Relaxed structures from a DFT study of these cases:
- the Al-P pair (Al on Cu's site and P on Cu's site) in Cu (Fm-3m); 108-site supercell
- Al on Cu's site in Cu (Fm-3m); 108-site supercell
- P on Cu's site in Cu (Fm-3m); 108-site supercell

They can include metastable forms, forms that only their symmetry keeps from distorting, and reference structures, such as a clean host or a free molecule. Many lattices were held, and may come from another functional. Learned potentials proposed many of the starting structures, and made any amorphous part.

A supercell with P in place of Cu (107 Cu and 1 P atoms), relaxed in r2SCAN:
108
Lattice="0 0 10.7158 10.7158 0 0 0 10.7158 0" pbc="T T T"
Cu 0.03 0 0
Cu 3.542 0 0
P 7.144 0 0
Cu 1.786 1.799 0
Cu 5.357 1.787 0
Cu 8.931 1.787 0
Cu 0 3.572 0
Cu 3.572 3.572 0
Cu 7.144 3.602 0
Cu 1.786 5.358 0
Cu 5.345 5.358 0
Cu 8.942 5.358 0
Cu 0 7.144 0
Cu 3.572 7.144 0
Cu 7.144 7.114 0
Cu 1.786 8.917 0
Cu 5.357 8.928 0
Cu 8.931 8.928 0
Cu 1.786 0 1.799
Cu 5.357 0 1.787
Cu 8.931 0 1.787
Cu -0.001 1.788 1.788
Cu 3.573 1.788 1.788
Cu 7.144 1.787 1.787
Cu 1.786 3.575 1.789
Cu 5.356 3.571 1.788
Cu 8.932 3.571 1.788
Cu 0.003 5.358 1.789
Cu 3.569 5.358 1.789
Cu 7.144 5.358 1.799
Cu 1.786 7.141 1.789
Cu 5.356 7.145 1.788
Cu 8.932 7.145 1.788
Cu -0.001 8.928 1.788
Cu 3.573 8.928 1.788
Cu 7.144 8.928 1.787
Cu 0 0 3.572
Cu 3.572 0 3.572
Cu 7.144 0 3.602
Cu 1.786 1.789 3.575
Cu 5.356 1.788 3.571
Cu 8.932 1.788 3.571
Cu 0.003 3.575 3.575
Cu 3.569 3.575 3.575
Cu 7.144 3.572 3.572
Cu 1.786 5.358 3.575
Cu 5.355 5.358 3.575
Cu 8.933 5.358 3.575
Cu 0.003 7.141 3.575
Cu 3.569 7.141 3.575
Cu 7.144 7.144 3.572
Cu 1.786 8.927 3.575
Cu 5.356 8.928 3.571
Cu 8.932 8.928 3.571
Cu 1.786 0 5.358
Cu 5.345 0 5.358
Cu 8.942 0 5.358
Cu 0.003 1.789 5.358
Cu 3.569 1.789 5.358
Cu 7.144 1.799 5.358
Cu 1.786 3.575 5.358
Cu 5.355 3.575 5.358
Cu 8.933 3.575 5.358
Cu 0.003 5.358 5.358
Cu 3.569 5.358 5.358
Cu 7.144 5.358 5.358
Cu 1.786 7.141 5.358
Cu 5.355 7.141 5.358
Cu 8.933 7.141 5.358
Cu 0.003 8.927 5.358
Cu 3.569 8.927 5.358
Cu 7.144 8.917 5.358
Cu 0 0 7.144
Cu 3.572 0 7.144
Cu 7.144 0 7.114
Cu 1.786 1.789 7.141
Cu 5.356 1.788 7.145
Cu 8.932 1.788 7.145
Cu 0.003 3.575 7.141
Cu 3.569 3.575 7.141
Cu 7.144 3.572 7.144
Cu 1.786 5.358 7.141
Cu 5.355 5.358 7.141
Cu 8.933 5.358 7.141
Cu 0.003 7.141 7.141
Cu 3.569 7.141 7.141
Cu 7.144 7.144 7.144
Cu 1.786 8.927 7.141
Cu 5.356 8.928 7.145
Cu 8.932 8.928 7.145
Cu 1.786 0 8.917
Cu 5.357 0 8.928
Cu 8.931 0 8.928
Cu -0.001 1.788 8.928
Cu 3.573 1.788 8.928
Cu 7.144 1.787 8.928
Cu 1.786 3.575 8.927
Cu 5.356 3.571 8.928
Cu 8.932 3.571 8.928
Cu 0.003 5.358 8.927
Cu 3.569 5.358 8.927
Cu 7.144 5.358 8.917
Cu 1.786 7.141 8.927
Cu 5.356 7.145 8.928
Cu 8.932 7.145 8.928
Cu -0.001 8.928 8.928
Cu 3.573 8.928 8.928
Cu 7.144 8.928 8.928

A supercell with interstitial P (108 Cu and 1 P atoms), relaxed in r2SCAN:
109
Lattice="0 0 10.7158 10.7158 0 0 0 10.7158 0" pbc="T T T"
Cu 0 1.446 1.786
Cu 3.639 1.722 1.786
Cu 7.077 1.722 1.786
P 0 3.572 1.786
Cu 2.126 3.572 1.786
Cu 5.358 3.572 1.786
Cu 8.59 3.572 1.786
Cu 3.639 5.422 1.786
Cu 7.077 5.422 1.786
Cu 0 5.698 1.786
Cu 1.85 7.211 1.786
Cu 5.358 7.178 1.786
Cu 8.866 7.211 1.786
Cu 0 8.93 1.786
Cu 3.606 8.93 1.786
Cu 7.11 8.93 1.786
Cu 1.85 10.649 1.786
Cu 8.866 10.649 1.786
Cu 5.358 10.682 1.786
Cu 1.797 1.775 3.583
Cu 5.358 1.76 3.598
Cu 8.918 1.775 3.583
Cu 3.639 3.572 3.636
Cu 7.077 3.572 3.636
Cu 1.797 5.369 3.583
Cu 5.358 5.384 3.598
Cu 8.918 5.369 3.583
Cu 0 7.211 3.636
Cu 3.584 7.156 3.59
Cu 7.132 7.156 3.59
Cu 1.812 8.93 3.598
Cu 5.358 8.93 3.593
Cu 8.904 8.93 3.598
Cu 0 10.649 3.636
Cu 3.584 10.704 3.59
Cu 7.132 10.704 3.59
Cu 0 3.572 3.912
Cu 0 1.722 5.425
Cu 3.584 1.768 5.37
Cu 7.132 1.768 5.37
Cu 1.85 3.572 5.425
Cu 5.358 3.572 5.392
Cu 8.866 3.572 5.425
Cu 0 5.422 5.425
Cu 3.584 5.376 5.37
Cu 7.132 5.376 5.37
Cu 1.804 7.156 5.37
Cu 5.358 7.157 5.371
Cu 8.912 7.156 5.37
Cu 0 8.93 5.392
Cu 3.585 8.93 5.371
Cu 7.131 8.93 5.371
Cu 1.804 10.704 5.37
Cu 5.358 10.703 5.371
Cu 8.912 10.704 5.37
Cu 1.812 1.76 7.144
Cu 5.358 1.765 7.144
Cu 8.904 1.76 7.144
Cu 0 3.572 7.144
Cu 3.606 3.572 7.144
Cu 7.11 3.572 7.144
Cu 1.812 5.384 7.144
Cu 5.358 5.379 7.144
Cu 8.904 5.384 7.144
Cu 0 7.178 7.144
Cu 3.585 7.157 7.144
Cu 7.131 7.157 7.144
Cu 1.807 8.93 7.144
Cu 5.358 8.93 7.144
Cu 8.909 8.93 7.144
Cu 0 10.682 7.144
Cu 3.585 10.703 7.144
Cu 7.131 10.703 7.144
Cu 0 1.722 8.863
Cu 3.584 1.768 8.918
Cu 7.132 1.768 8.918
Cu 1.85 3.572 8.863
Cu 5.358 3.572 8.896
Cu 8.866 3.572 8.863
Cu 0 5.422 8.863
Cu 3.584 5.376 8.918
Cu 7.132 5.376 8.918
Cu 1.804 7.156 8.918
Cu 5.358 7.157 8.917
Cu 8.912 7.156 8.918
Cu 0 8.93 8.896
Cu 3.585 8.93 8.917
Cu 7.131 8.93 8.917
Cu 1.804 10.704 8.918
Cu 5.358 10.703 8.917
Cu 8.912 10.704 8.918
Cu 0 3.572 10.376
Cu 1.797 1.775 10.704
Cu 5.358 1.76 10.69
Cu 8.918 1.775 10.704
Cu 3.639 3.572 10.652
Cu 7.077 3.572 10.652
Cu 1.797 5.369 10.704
Cu 5.358 5.384 10.69
Cu 8.918 5.369 10.704
Cu 0 7.211 10.652
Cu 3.584 7.156 10.698
Cu 7.132 7.156 10.698
Cu 1.812 8.93 10.69
Cu 5.358 8.93 10.695
Cu 8.904 8.93 10.69
Cu 0 10.649 10.652
Cu 3.584 10.704 10.698
Cu 7.132 10.704 10.698

A supercell with interstitial P (108 Cu and 1 P atoms), relaxed in r2SCAN:
109
Lattice="0 0 10.7158 10.7158 0 0 0 10.7158 0" pbc="T T T"
P 9.823 2.679 0.893
Cu 3.568 1.779 1.793
Cu 7.127 1.782 1.79
Cu 1.802 3.576 1.79
Cu 5.362 3.579 1.793
Cu 0.004 5.374 1.79
Cu 3.588 5.369 1.8
Cu 7.021 5.481 1.792
Cu 8.923 7.14 1.793
Cu 1.797 7.16 1.8
Cu 5.328 7.174 1.796
Cu 0.007 8.934 1.793
Cu 3.602 8.899 1.796
Cu 7.133 8.914 1.8
Cu 1.909 10.593 1.792
Cu 5.342 10.705 1.8
Cu 8.926 10.699 1.79
Cu 0.3 1.486 2.086
Cu 8.63 3.872 2.086
Cu 7.144 0 3.572
Cu 5.342 1.772 3.583
Cu 8.926 1.782 3.588
Cu 0.004 3.576 3.588
Cu 3.588 3.586 3.583
Cu 1.786 5.358 3.572
Cu 5.333 5.383 3.597
Cu 3.573 7.145 3.587
Cu 0.014 7.16 3.583
Cu 7.119 7.168 3.597
Cu 1.811 8.905 3.597
Cu 5.357 8.929 3.587
Cu 8.916 8.914 3.583
Cu 3.596 10.691 3.597
Cu 1.909 1.78 3.695
Cu 7.021 3.578 3.695
Cu 8.924 5.481 3.695
Cu 0.006 10.593 3.695
Cu 0.007 1.779 5.354
Cu 3.602 1.776 5.388
Cu 7.133 1.772 5.374
Cu 1.797 3.586 5.374
Cu 5.328 3.582 5.388
Cu 8.923 3.579 5.354
Cu 0.014 5.369 5.374
Cu 3.573 5.373 5.359
Cu 7.119 5.383 5.382
Cu 1.802 7.145 5.359
Cu 5.349 7.153 5.367
Cu 8.92 7.174 5.388
Cu 0.01 8.899 5.388
Cu 3.581 8.921 5.367
Cu 7.128 8.929 5.359
Cu 1.811 10.691 5.382
Cu 5.357 10.7 5.359
Cu 8.916 10.705 5.374
Cu 1.797 1.772 7.128
Cu 5.328 1.776 7.114
Cu 8.923 1.779 7.148
Cu 0.007 3.579 7.148
Cu 3.602 3.582 7.114
Cu 7.133 3.586 7.128
Cu 1.811 5.383 7.119
Cu 5.357 5.373 7.143
Cu 8.916 5.369 7.128
Cu 7.128 7.145 7.143
Cu 0.01 7.174 7.114
Cu 3.581 7.153 7.135
Cu 1.802 8.929 7.143
Cu 5.349 8.921 7.135
Cu 8.92 8.899 7.114
Cu 0.014 10.705 7.128
Cu 3.573 10.7 7.143
Cu 7.119 10.691 7.119
Cu 7.021 1.78 8.807
Cu 1.909 3.578 8.807
Cu 0.006 5.481 8.807
Cu 8.924 10.593 8.807
Cu 1.786 0 8.93
Cu 0.004 1.782 8.913
Cu 3.588 1.772 8.919
Cu 5.342 3.586 8.919
Cu 8.926 3.576 8.913
Cu 3.596 5.383 8.905
Cu 7.144 5.358 8.93
Cu 5.357 7.145 8.914
Cu 1.811 7.168 8.905
Cu 8.916 7.16 8.919
Cu 0.014 8.914 8.919
Cu 3.573 8.929 8.914
Cu 7.119 8.905 8.905
Cu 5.333 10.691 8.905
Cu 8.63 1.486 10.416
Cu 0.3 3.872 10.416
Cu 1.802 1.782 10.712
Cu 5.362 1.779 10.709
Cu 3.568 3.579 10.709
Cu 7.127 3.576 10.712
Cu 5.342 5.369 10.702
Cu 8.926 5.374 10.712
Cu 1.909 5.481 10.71
Cu 0.007 7.14 10.709
Cu 3.602 7.174 10.706
Cu 7.133 7.16 10.702
Cu 1.797 8.914 10.702
Cu 5.328 8.899 10.706
Cu 8.923 8.934 10.709
Cu 7.021 10.593 10.71
Cu 0.004 10.699 10.712
Cu 3.588 10.705 10.702

A supercell with interstitial P (108 Cu and 1 P atoms), relaxed in r2SCAN:
109
Lattice="0 0 10.7158 10.7158 0 0 0 10.7158 0" pbc="T T T"
Cu 1.836 1.748 0.037
Cu 5.33 1.75 0.036
Cu 3.585 3.572 0.009
Cu 1.836 5.395 0.037
Cu 5.33 5.394 0.036
Cu 0.01 7.181 0.039
Cu 3.585 7.168 0.027
Cu 7.148 7.167 0.028
Cu 1.805 8.93 0.03
Cu 5.367 8.93 0.029
Cu 8.931 8.93 0.015
Cu 0.01 10.679 0.039
Cu 3.585 10.692 0.027
Cu 7.148 10.692 0.028
Cu 0.137 3.572 0.247
Cu 6.992 3.572 0.206
Cu 8.936 0.009 1.776
Cu 0.01 1.747 1.823
Cu 3.585 1.759 1.81
Cu 7.148 1.758 1.809
Cu 8.918 3.572 1.822
Cu 0.01 5.397 1.823
Cu 3.585 5.385 1.81
Cu 7.148 5.386 1.809
Cu 8.936 7.134 1.776
Cu 1.799 7.164 1.807
Cu 5.371 7.163 1.805
Cu -0.001 8.93 1.805
Cu 3.588 8.93 1.807
Cu 7.162 8.93 1.801
Cu 1.799 10.695 1.807
Cu 5.371 10.696 1.805
Cu 1.864 3.572 1.858
Cu 5.299 3.572 1.854
Cu 1.805 1.756 3.572
Cu 5.367 1.757 3.572
Cu 8.931 1.771 3.572
Cu 0.016 3.572 3.572
Cu 3.584 3.572 3.572
Cu 7.131 3.572 3.572
Cu 1.805 5.388 3.572
Cu 5.367 5.386 3.572
Cu 8.931 5.372 3.572
Cu -0.001 7.163 3.572
Cu 3.588 7.165 3.572
Cu 7.162 7.159 3.572
Cu 1.794 8.93 3.572
Cu 5.379 8.93 3.572
Cu 8.936 8.93 3.572
Cu -0.001 10.697 3.572
Cu 3.588 10.695 3.572
Cu 7.162 10.7 3.572
Cu 0.01 1.747 5.321
Cu 3.585 1.759 5.334
Cu 7.148 1.758 5.334
Cu 1.864 3.572 5.286
Cu 5.299 3.572 5.29
Cu 8.918 3.572 5.322
Cu 0.01 5.397 5.321
Cu 3.585 5.385 5.334
Cu 7.148 5.386 5.334
Cu 1.799 7.164 5.337
Cu 5.371 7.163 5.338
Cu -0.001 8.93 5.339
Cu 3.588 8.93 5.337
Cu 7.162 8.93 5.342
Cu 1.799 10.695 5.337
Cu 5.371 10.696 5.338
Cu 8.936 0.009 5.367
Cu 8.936 7.134 5.367
Cu 0.137 3.572 6.897
Cu 6.992 3.572 6.938
Cu 1.836 1.748 7.106
Cu 5.33 1.75 7.108
Cu 3.585 3.572 7.134
Cu 1.836 5.395 7.106
Cu 5.33 5.394 7.108
Cu 0.01 7.181 7.105
Cu 3.585 7.168 7.117
Cu 7.148 7.167 7.116
Cu 1.805 8.93 7.113
Cu 5.367 8.93 7.115
Cu 8.931 8.93 7.129
Cu 0.01 10.679 7.105
Cu 3.585 10.692 7.117
Cu 7.148 10.692 7.116
Cu 8.927 1.837 7.195
Cu 8.927 5.307 7.195
Cu 0.137 1.539 8.93
Cu 6.992 1.58 8.93
Cu 3.585 1.777 8.93
Cu 1.818 3.572 8.93
Cu 5.406 3.572 8.93
Cu 8.079 3.572 8.93
P 10.136 3.572 8.93
Cu 3.585 5.367 8.93
Cu 0.137 5.605 8.93
Cu 6.992 5.564 8.93
Cu 1.864 7.215 8.93
Cu 5.299 7.212 8.93
Cu 8.918 7.18 8.93
Cu 0.016 8.93 8.93
Cu 3.584 8.93 8.93
Cu 7.131 8.93 8.93
Cu 1.864 10.644 8.93
Cu 5.299 10.648 8.93
Cu 8.918 10.68 8.93
Cu 8.927 1.837 10.665
Cu 8.927 5.307 10.665

A supercell with interstitial P (108 Cu and 1 P atoms), relaxed in r2SCAN:
109
Lattice="0 0 10.7158 10.7158 0 0 0 10.7158 0" pbc="T T T"
Cu 8.997 1.853 0.067
P 10.458 3.314 1.528
Cu 7.067 1.717 1.796
Cu 3.593 1.766 1.788
Cu 1.923 3.6 1.814
Cu 5.375 3.58 1.794
Cu 3.6 5.386 1.785
Cu 0.028 5.495 1.814
Cu 7.025 5.492 1.788
Cu 1.814 7.172 1.785
Cu 5.327 7.181 1.784
Cu 8.91 7.165 1.788
Cu 0.008 8.947 1.794
Cu 3.609 8.899 1.784
Cu 7.115 8.913 1.786
Cu 1.92 10.596 1.788
Cu 8.861 10.639 1.796
Cu 5.341 10.687 1.786
Cu 0.1 1.288 1.886
Cu 8.432 3.672 1.886
Cu 1.819 1.747 3.605
Cu 5.341 1.759 3.598
Cu 8.921 1.777 3.562
Cu 3.6 3.571 3.6
Cu 1.814 5.386 3.6
Cu 5.336 5.389 3.603
Cu 8.891 5.391 3.605
Cu -0.001 7.172 3.6
Cu 3.583 7.155 3.59
Cu 7.121 7.168 3.597
Cu 1.817 8.908 3.603
Cu 5.358 8.93 3.594
Cu 8.903 8.913 3.598
Cu 3.596 10.693 3.597
Cu 7.129 10.701 3.59
Cu 0.028 3.6 3.709
Cu 7.025 3.574 3.706
Cu 0.002 10.596 3.706
Cu 0.002 1.766 5.379
Cu 3.585 1.766 5.371
Cu 7.137 1.766 5.373
Cu 1.814 3.571 5.386
Cu 5.327 3.57 5.395
Cu 8.91 3.574 5.379
Cu -0.001 5.386 5.386
Cu 3.583 5.376 5.369
Cu 7.121 5.383 5.382
Cu 1.804 7.155 5.369
Cu 5.358 7.164 5.378
Cu 8.91 7.157 5.371
Cu 3.592 8.93 5.378
Cu 7.134 8.937 5.379
Cu 10.714 8.899 5.395
Cu 1.811 10.693 5.382
Cu 5.365 10.706 5.379
Cu 8.91 10.709 5.373
Cu 1.812 1.759 7.127
Cu 8.916 1.772 7.136
Cu 3.609 3.57 7.113
Cu 7.115 3.572 7.127
Cu 1.817 5.389 7.122
Cu 5.358 5.38 7.144
Cu 8.903 5.384 7.127
Cu 3.592 7.164 7.144
Cu 10.714 7.181 7.113
Cu 1.808 8.93 7.144
Cu 0 10.687 7.127
Cu 7.144 0 7.159
Cu 5.367 1.769 7.153
Cu 0.008 3.58 7.161
Cu 7.134 7.165 7.151
Cu 5.369 8.941 7.155
Cu 8.913 8.939 7.153
Cu 3.593 10.706 7.151
Cu 1.92 3.574 8.811
Cu 0.002 5.492 8.811
Cu 5.373 0 8.93
Cu 8.926 0.011 8.941
Cu 0.01 1.717 8.853
Cu 3.587 1.766 8.923
Cu 7.155 1.782 8.941
Cu 5.341 3.572 8.901
Cu 8.861 3.582 8.853
Cu 3.596 5.383 8.907
Cu 7.129 5.376 8.915
Cu 1.811 7.168 8.907
Cu 5.365 7.165 8.92
Cu 8.91 7.159 8.923
Cu 0 8.913 8.901
Cu 3.593 8.937 8.92
Cu 7.144 8.945 8.93
Cu 1.804 10.701 8.915
Cu 0.1 3.672 10.218
Cu 7.067 3.582 10.647
Cu 0.01 10.639 10.647
Cu 7.155 0.011 10.712
Cu 1.776 1.777 10.707
Cu 5.35 1.772 10.702
Cu 3.593 3.574 10.696
Cu 8.921 5.348 10.707
Cu 1.819 5.391 10.677
Cu 5.341 5.384 10.689
Cu 0.002 7.165 10.696
Cu 3.585 7.157 10.696
Cu 7.137 7.159 10.696
Cu 1.812 8.913 10.689
Cu 5.367 8.939 10.699
Cu 8.916 8.921 10.702
Cu 3.587 10.709 10.696

A supercell with Al in place of Cu and P in place of Cu (1 Al, 106 Cu and 1 P atoms), relaxed in r2SCAN:
108
Lattice="0 0 10.7158 10.7158 0 0 0 10.7158 0" pbc="T T T"
Cu 0.019 0.01 0
Cu 3.565 0.013 0
Al 7.099 0.044 0
Cu 1.794 1.796 0
Cu 5.328 1.816 0
Cu 8.939 1.826 0
Cu 0.018 3.58 0
Cu 3.561 3.583 0
Cu 7.131 3.579 0
Cu 5.348 5.35 0
Cu 8.931 5.323 0
Cu 1.788 5.356 0
Cu 0.02 7.124 0
Cu 3.564 7.126 0
Cu 7.134 7.125 0
P 9.014 8.846 0
Cu 1.821 8.929 0
Cu 5.318 8.921 0
Cu 1.792 0.004 1.795
Cu 5.344 0 1.803
Cu 8.937 0.005 1.78
Cu 0.009 1.792 1.791
Cu 3.571 1.793 1.8
Cu 7.144 1.8 1.803
Cu 1.791 3.575 1.797
Cu 5.35 3.573 1.8
Cu 8.936 3.579 1.804
Cu 0.007 5.356 1.795
Cu 3.569 5.353 1.797
Cu 7.139 5.352 1.795
Cu 1.788 7.137 1.795
Cu 5.352 7.135 1.791
Cu 8.93 7.134 1.792
Cu 0.009 8.93 1.792
Cu 3.565 8.924 1.804
Cu 7.138 8.923 1.78
Cu 0.005 0.003 3.571
Cu 3.569 0.001 3.585
Cu 1.789 1.79 3.58
Cu 5.356 1.788 3.582
Cu 8.937 1.79 3.575
Cu 0.006 3.574 3.58
Cu 3.57 3.573 3.584
Cu 7.143 3.575 3.585
Cu 1.787 5.357 3.581
Cu 5.354 5.355 3.58
Cu 8.931 5.36 3.578
Cu 0.001 7.143 3.576
Cu 3.569 7.138 3.58
Cu 7.141 7.139 3.571
Cu 1.784 8.928 3.578
Cu 5.354 8.923 3.575
Cu 8.929 8.931 3.596
Cu 7.148 10.712 3.573
Cu 1.786 0.004 5.358
Cu 8.934 0.01 5.358
Cu 0.006 1.789 5.358
Cu 3.572 1.789 5.358
Cu 7.146 1.786 5.358
Cu 1.789 3.574 5.358
Cu 5.355 3.572 5.358
Cu 8.935 3.574 5.358
Cu 0.002 5.358 5.358
Cu 3.57 5.354 5.358
Cu 7.14 5.358 5.358
Cu 1.786 7.142 5.358
Cu 5.355 7.138 5.358
Cu 8.927 7.137 5.358
Cu 0.007 8.932 5.358
Cu 3.569 8.925 5.358
Cu 7.134 8.925 5.358
Cu 5.358 10.714 5.358
Cu 0.005 0.003 7.145
Cu 3.569 0.001 7.131
Cu 1.789 1.79 7.135
Cu 5.356 1.788 7.134
Cu 8.937 1.79 7.141
Cu 0.006 3.574 7.135
Cu 3.57 3.573 7.132
Cu 7.143 3.575 7.131
Cu 1.787 5.357 7.134
Cu 5.354 5.355 7.135
Cu 8.931 5.36 7.138
Cu 0.001 7.143 7.14
Cu 3.569 7.138 7.135
Cu 7.141 7.139 7.145
Cu 1.784 8.928 7.138
Cu 5.354 8.923 7.141
Cu 8.929 8.931 7.12
Cu 7.148 10.712 7.143
Cu 1.792 0.004 8.921
Cu 5.344 0 8.913
Cu 8.937 0.005 8.936
Cu 0.009 1.792 8.925
Cu 3.571 1.793 8.916
Cu 7.144 1.8 8.913
Cu 1.791 3.575 8.919
Cu 5.35 3.573 8.916
Cu 8.936 3.579 8.912
Cu 0.007 5.356 8.921
Cu 3.569 5.353 8.919
Cu 7.139 5.352 8.921
Cu 1.788 7.137 8.921
Cu 5.352 7.135 8.925
Cu 8.93 7.134 8.924
Cu 0.009 8.93 8.924
Cu 3.565 8.924 8.912
Cu 7.138 8.923 8.936

A supercell with Al in place of Cu and P in place of Cu (1 Al, 106 Cu and 1 P atoms), relaxed in r2SCAN:
108
Lattice="0 0 10.7158 10.7158 0 0 0 10.7158 0" pbc="T T T"
P 3.537 0 0
Al 7.189 0 0
Cu 10.683 0 0
Cu 1.773 1.791 0
Cu 5.353 1.795 0
Cu 8.949 1.814 0
Cu 0.007 3.583 0
Cu 3.568 3.602 0
Cu 7.146 3.58 0
Cu 1.779 5.358 0
Cu 5.364 5.358 0
Cu 8.934 5.358 0
Cu 0.007 7.133 0
Cu 3.568 7.114 0
Cu 7.146 7.136 0
Cu 1.773 8.924 0
Cu 5.353 8.921 0
Cu 8.949 8.902 0
Cu 1.773 0 1.791
Cu 5.353 0 1.795
Cu 8.949 0 1.814
Cu 0.004 1.798 1.798
Cu 3.568 1.788 1.788
Cu 7.146 1.797 1.797
Cu 1.786 3.575 1.792
Cu 5.355 3.573 1.79
Cu 8.933 3.582 1.796
Cu 0.001 5.358 1.795
Cu 3.571 5.358 1.8
Cu 7.144 5.358 1.794
Cu 1.786 7.141 1.792
Cu 5.355 7.143 1.79
Cu 8.933 7.134 1.796
Cu 0.004 8.918 1.798
Cu 3.568 8.928 1.788
Cu 7.146 8.919 1.797
Cu 0.007 0 3.583
Cu 3.568 0 3.602
Cu 7.146 0 3.58
Cu 1.786 1.792 3.575
Cu 5.355 1.79 3.573
Cu 8.933 1.796 3.582
Cu 0 3.58 3.58
Cu 3.571 3.574 3.574
Cu 7.143 3.578 3.578
Cu 1.785 5.358 3.578
Cu 5.358 5.358 3.577
Cu 8.928 5.358 3.58
Cu 0 7.136 3.58
Cu 3.571 7.142 3.574
Cu 7.143 7.137 3.578
Cu 1.786 8.924 3.575
Cu 5.355 8.925 3.573
Cu 8.933 8.92 3.582
Cu 1.779 0 5.358
Cu 5.364 0 5.358
Cu 8.934 0 5.358
Cu 0.001 1.795 5.358
Cu 3.571 1.8 5.358
Cu 7.144 1.794 5.358
Cu 1.785 3.578 5.358
Cu 5.358 3.577 5.358
Cu 8.928 3.58 5.358
Cu 3.571 5.358 5.358
Cu 7.144 5.358 5.358
Cu 10.713 5.358 5.358
Cu 1.785 7.138 5.358
Cu 5.358 7.139 5.358
Cu 8.928 7.136 5.358
Cu 0.001 8.921 5.358
Cu 3.571 8.916 5.358
Cu 7.144 8.922 5.358
Cu 0.007 0 7.133
Cu 3.568 0 7.114
Cu 7.146 0 7.136
Cu 1.786 1.792 7.141
Cu 5.355 1.79 7.143
Cu 8.933 1.796 7.134
Cu 0 3.58 7.136
Cu 3.571 3.574 7.142
Cu 7.143 3.578 7.137
Cu 1.785 5.358 7.138
Cu 5.358 5.358 7.139
Cu 8.928 5.358 7.136
Cu 0 7.136 7.136
Cu 3.571 7.142 7.142
Cu 7.143 7.137 7.137
Cu 1.786 8.924 7.141
Cu 5.355 8.925 7.143
Cu 8.933 8.92 7.134
Cu 1.773 0 8.924
Cu 5.353 0 8.921
Cu 8.949 0 8.902
Cu 0.004 1.798 8.918
Cu 3.568 1.788 8.928
Cu 7.146 1.797 8.919
Cu 1.786 3.575 8.924
Cu 5.355 3.573 8.925
Cu 8.933 3.582 8.92
Cu 0.001 5.358 8.921
Cu 3.571 5.358 8.916
Cu 7.144 5.358 8.922
Cu 1.786 7.141 8.924
Cu 5.355 7.143 8.925
Cu 8.933 7.134 8.92
Cu 0.004 8.918 8.918
Cu 3.568 8.928 8.928
Cu 7.146 8.919 8.919

A supercell with Al in place of Cu and P in place of Cu (1 Al, 106 Cu and 1 P atoms), relaxed in r2SCAN:
108
Lattice="0 0 10.7158 10.7158 0 0 0 10.7158 0" pbc="T T T"
Cu 1.791 1.791 0.004
Cu 5.346 1.798 0.001
Cu 8.938 1.794 0.036
Cu 0.008 3.58 0.005
Cu 3.569 3.583 0.002
Cu 7.141 3.583 0.002
Cu 1.79 5.362 0.003
Cu 5.35 5.364 0.002
Cu 8.934 5.363 0.004
Cu 0.011 7.141 0.002
Cu 3.567 7.139 0.002
Cu 7.14 7.139 0.002
Cu 1.792 8.922 0.002
Cu 5.341 8.913 0.001
Cu 8.942 8.918 0.001
Cu 0.011 10.713 0.002
Cu 3.567 10.712 0.002
Al 7.132 10.704 0.004
Cu 0.018 1.789 1.791
Cu 3.571 1.792 1.791
Cu 7.129 1.797 1.799
Cu 1.792 3.58 1.788
Cu 5.35 3.582 1.79
Cu 8.933 3.59 1.791
Cu 0.008 5.364 1.788
Cu 3.569 5.364 1.789
Cu 7.139 5.365 1.791
Cu 1.792 7.141 1.789
Cu 5.349 7.141 1.791
Cu 8.935 7.143 1.791
Cu 0.01 8.922 1.79
Cu 3.569 8.921 1.791
Cu 7.141 8.914 1.799
Cu 1.793 10.711 1.791
Cu 5.342 10.713 1.799
Cu 8.941 10.701 1.799
Cu 8.933 1.789 3.542
Cu 1.789 1.79 3.572
Cu 5.352 1.792 3.576
Cu 0.007 3.579 3.571
Cu 3.569 3.58 3.573
Cu 7.14 3.581 3.575
Cu 1.789 5.361 3.571
Cu 5.351 5.362 3.573
Cu 8.934 5.361 3.572
Cu 0.008 7.141 3.573
Cu 3.568 7.14 3.574
Cu 7.139 7.139 3.575
Cu 1.79 8.923 3.573
Cu 5.349 8.921 3.573
Cu 8.936 8.924 3.576
Cu 0.009 10.712 3.575
Cu 3.567 10.711 3.575
Cu 7.141 10.713 3.579
Cu 0.005 1.789 5.35
Cu 3.567 1.79 5.346
Cu 8.933 3.577 5.35
Cu 8.934 7.139 5.346
Cu 7.142 1.791 5.355
Cu 1.783 3.576 5.356
Cu 5.356 3.578 5.356
Cu 0.004 5.355 5.356
Cu 3.567 5.36 5.356
Cu 7.142 5.357 5.355
Cu 1.788 7.139 5.356
Cu 5.351 7.139 5.356
Cu 0.006 8.928 5.356
Cu 3.567 8.923 5.356
Cu 7.141 8.925 5.355
Cu 1.785 10.714 5.355
Cu 5.354 10.713 5.355
Cu 8.935 10.714 5.355
Cu 0.007 0 7.138
Cu 1.813 1.789 7.142
Cu 5.325 1.79 7.139
P 8.941 1.797 7.139
Cu 0 3.572 7.143
Cu 3.567 3.586 7.141
Cu 7.144 3.579 7.138
Cu 1.782 5.354 7.143
Cu 5.355 5.357 7.139
Cu 8.933 5.385 7.142
Cu 0.015 7.139 7.141
Cu 3.566 7.138 7.14
Cu 7.132 7.137 7.137
Cu 1.785 8.927 7.139
Cu 5.351 8.923 7.138
Cu 8.934 8.897 7.139
Cu 3.565 10.704 7.137
Cu 7.142 10.714 7.135
Cu 0.006 1.79 8.935
Cu 3.568 1.791 8.937
Cu 7.143 1.797 8.922
Cu 1.784 3.577 8.932
Cu 5.356 3.579 8.927
Cu 8.933 3.578 8.935
Cu 0.005 5.356 8.932
Cu 3.568 5.36 8.929
Cu 7.143 5.36 8.927
Cu 1.788 7.14 8.929
Cu 5.349 7.139 8.925
Cu 8.935 7.14 8.937
Cu 0.007 8.928 8.927
Cu 3.567 8.921 8.925
Cu 7.141 8.919 8.917
Cu 1.788 10.715 8.927
Cu 5.347 10.713 8.917
Cu 8.941 10.715 8.922
